Relaxed surfaces of La3N30Ti20 (P2/m)

Miller indices refer to the conventional cell with roughly a = 5.2 Å, b = 15.0 Å, c = 8.4 Å, beta = 90.3°. A slab's termination, or an adsorbate's site, needn't be the most stable one. Unless it was free, the lattice is the bulk crystal's, which may come from another functional.

A (101) slab (9 La, 90 N and 60 Ti atoms), relaxed in r2SCAN with the first 53 atoms held:
159
Lattice="9.9069 0 0 0 15.0159 0 0 0 27.2715" pbc="T T F"
N 7.808 1.549 12.232
N 7.812 4.469 12.235
N 7.812 10.547 12.235
N 7.808 13.467 12.232
N 7.773 7.508 12.286
Ti 3.264 0 12.501
Ti 6.643 0 12.547
N 4.953 1.523 12.524
La 0 2.908 12.524
Ti 3.375 3.002 12.546
Ti 6.532 3.002 12.501
N 4.953 4.518 12.524
Ti 6.54 5.991 12.48
N 4.953 7.508 12.524
Ti 6.54 9.025 12.48
N 4.953 10.498 12.524
Ti 3.375 12.014 12.546
Ti 6.532 12.014 12.501
La 0 12.108 12.524
N 4.953 13.493 12.524
Ti 3.367 5.991 12.567
Ti 3.367 9.025 12.567
N 2.099 1.549 12.815
N 2.095 4.469 12.812
N 2.134 7.508 12.761
N 2.095 10.547 12.812
N 2.099 13.467 12.815
N 6.354 0 14.421
N 6.437 6.051 14.436
N 6.437 8.964 14.436
N 6.395 3.013 14.491
N 6.395 12.003 14.491
Ti 5.136 1.476 14.647
Ti 5.136 13.54 14.647
N 3.578 0 14.73
N 3.578 3.03 14.73
Ti 5.174 4.51 14.697
N 3.578 6.014 14.73
Ti 5.157 7.508 14.704
La 8.531 7.508 14.73
N 3.578 9.002 14.73
Ti 5.174 10.506 14.697
N 3.578 11.986 14.73
Ti 2.019 1.476 14.812
Ti 1.981 4.51 14.763
Ti 1.999 7.508 14.755
Ti 1.981 10.506 14.763
Ti 2.019 13.54 14.812
N 0.801 0 15.039
N 0.761 3.013 14.969
N 0.718 6.051 15.024
N 0.718 8.964 15.024
N 0.761 12.003 14.969
N 0.644 1.584 7.839
N 0.611 4.416 7.839
N 0.611 10.599 7.839
N 0.644 13.432 7.839
N 0.545 7.508 7.937
Ti 9.376 5.963 8.091
N 7.678 7.508 8.122
Ti 9.376 9.053 8.091
Ti 9.532 0 8.187
N 7.696 1.496 8.181
La 2.568 2.974 8.166
Ti 9.31 2.996 8.152
N 7.698 4.5 8.17
N 7.698 10.516 8.17
La 2.568 12.042 8.166
Ti 9.31 12.02 8.152
N 7.696 13.52 8.181
Ti 6.241 0 8.352
N 4.915 1.529 8.39
Ti 6.259 3.01 8.396
N 4.907 4.475 8.395
Ti 6.261 6.035 8.355
N 4.993 7.508 8.428
Ti 6.261 8.981 8.355
N 4.907 10.541 8.395
Ti 6.259 12.006 8.396
N 4.915 13.487 8.39
N 9.252 6.041 10.038
N 9.252 8.975 10.038
N 9.217 0 10.07
N 9.207 3.01 10.132
N 9.207 12.006 10.132
La 1.461 7.508 10.152
N 6.356 0 10.281
Ti 4.708 1.482 10.342
Ti 7.997 1.462 10.259
N 6.333 3.024 10.304
Ti 4.683 4.521 10.307
Ti 8.009 4.53 10.296
N 6.37 6.013 10.297
Ti 4.762 7.508 10.326
Ti 8.008 7.508 10.334
N 6.37 9.003 10.297
Ti 4.683 10.495 10.307
Ti 8.009 10.486 10.296
N 6.333 11.992 10.304
Ti 4.708 13.534 10.342
Ti 7.997 13.554 10.259
N 3.471 3.012 10.534
N 3.471 12.004 10.534
N 3.526 0 10.623
N 3.484 6.043 10.611
N 3.484 8.973 10.611
N 5.036 1.544 16.674
N 5.045 4.471 16.674
N 5.045 10.545 16.674
N 5.036 13.471 16.674
N 5.047 7.508 16.756
Ti 0.465 0 16.873
Ti 0.557 3.023 16.883
Ti 3.784 3.005 16.901
Ti 0.534 5.978 16.937
Ti 3.845 5.992 16.921
Ti 0.534 9.038 16.937
Ti 3.845 9.024 16.921
Ti 0.557 11.993 16.883
Ti 3.784 12.011 16.901
Ti 3.903 0 16.984
N 2.149 1.503 16.978
N 2.145 4.51 16.972
N 2.183 7.508 16.957
N 2.145 10.506 16.972
N 2.149 13.513 16.978
La 7.095 2.935 17.059
N 9.231 7.508 17.112
La 7.095 12.081 17.059
N 9.188 4.486 17.198
N 9.188 10.529 17.198
N 9.241 1.552 17.336
N 9.241 13.464 17.336
N 3.524 3.03 18.847
N 3.524 11.986 18.847
N 3.51 0 18.86
Ti 2.359 1.552 18.914
Ti 2.296 4.525 18.908
N 3.598 6.046 18.87
Ti 2.248 7.508 18.857
N 3.598 8.97 18.87
Ti 2.296 10.491 18.908
Ti 2.359 13.464 18.914
Ti 9.037 4.641 19.135
N 0.791 6.02 19.096
La 5.916 7.508 19.134
Ti 9.111 7.508 19.064
N 0.791 8.996 19.096
Ti 9.037 10.375 19.135
N 0.847 3.069 19.2
N 0.847 11.947 19.2
Ti 9.313 1.811 19.274
Ti 9.313 13.205 19.274
N 7.973 3.042 19.35
N 7.867 6.106 19.391
N 7.867 8.909 19.391
N 7.973 11.974 19.35
N 0.831 0 19.475
N 9.577 0 20.139

A (001) slab (6 La, 60 N and 40 Ti atoms), relaxed in r2SCAN with the first 63 atoms held:
106
Lattice="5.1998 0 0 0 15.0159 0 0 0 32.4532" pbc="T T F"
N 5.179 0 12.023
N 2.579 1.523 12.023
N 5.179 3.03 12.023
N 2.579 4.518 12.023
N 5.179 6.014 12.023
N 2.579 7.508 12.023
N 5.179 9.002 12.023
N 2.579 10.498 12.023
N 5.179 11.986 12.023
N 2.579 13.493 12.023
Ti 4.284 1.476 13.302
Ti 1.702 5.991 13.346
Ti 4.322 7.508 13.35
Ti 1.702 9.025 13.346
Ti 4.284 13.54 13.302
Ti 1.725 3.002 13.351
Ti 4.306 4.51 13.361
Ti 4.306 10.506 13.361
Ti 1.725 12.014 13.351
Ti 1.704 0 13.469
N 3.447 0 14.216
N 0.821 1.549 14.291
N 3.485 3.013 14.287
N 0.822 4.469 14.296
N 3.416 6.051 14.294
N 0.885 7.508 14.291
N 3.416 8.964 14.294
N 0.822 10.547 14.296
N 3.485 12.003 14.287
N 0.821 13.467 14.291
La 5.158 2.908 16.227
La 2.558 7.508 16.227
La 5.158 12.108 16.227
N 1.669 0 18.237
N 4.295 1.549 18.162
N 1.63 3.013 18.166
N 4.294 4.469 18.157
N 1.7 6.051 18.159
N 4.231 7.508 18.163
N 1.7 8.964 18.159
N 4.294 10.547 18.157
N 1.63 12.003 18.166
N 4.295 13.467 18.162
Ti 3.411 0 18.984
Ti 3.391 3.002 19.102
Ti 0.81 4.51 19.092
Ti 3.413 5.991 19.107
Ti 0.794 7.508 19.104
Ti 3.413 9.025 19.107
Ti 0.81 10.506 19.092
Ti 3.391 12.014 19.102
Ti 0.832 1.476 19.151
Ti 0.832 13.54 19.151
N 5.137 0 20.43
N 2.537 1.523 20.43
N 5.137 3.03 20.43
N 2.537 4.518 20.43
N 5.137 6.014 20.43
N 2.537 7.508 20.43
N 5.137 9.002 20.43
N 2.537 10.498 20.43
N 5.137 11.986 20.43
N 2.537 13.493 20.43
La 0.055 2.99 8.179
N 4.36 1.595 9.717
N 1.675 3.007 9.734
N 4.359 4.413 9.705
N 1.716 0.033 9.816
N 1.715 5.974 9.801
N 4.31 7.49 9.793
N 1.712 9.004 9.805
N 4.309 10.504 9.818
N 1.713 12.01 9.811
N 4.315 13.527 9.799
Ti 3.449 6.048 10.601
Ti 0.85 7.531 10.624
Ti 3.441 9.007 10.641
Ti 0.844 10.506 10.642
Ti 3.449 12.002 10.637
Ti 0.856 13.482 10.634
Ti 3.459 14.977 10.592
Ti 3.438 3.011 10.746
Ti 0.899 1.416 10.794
Ti 0.885 4.586 10.77
Ti 1.651 5.879 21.639
Ti 4.234 13.647 21.617
Ti 4.297 7.471 21.685
Ti 1.671 8.994 21.685
Ti 4.269 10.516 21.693
Ti 1.689 12.035 21.686
Ti 1.691 0.066 21.835
Ti 4.278 1.539 21.818
Ti 1.683 2.977 21.831
Ti 4.304 4.436 21.826
N 3.416 14.98 22.643
N 0.816 1.493 22.668
N 3.42 3.016 22.671
N 0.82 4.547 22.658
N 3.382 6.086 22.735
N 0.851 7.542 22.735
N 3.341 8.925 22.74
N 0.74 10.593 22.744
N 3.448 11.975 22.73
N 0.778 13.438 22.723
La 2.496 7.398 24.265
La 5.084 12.139 24.259
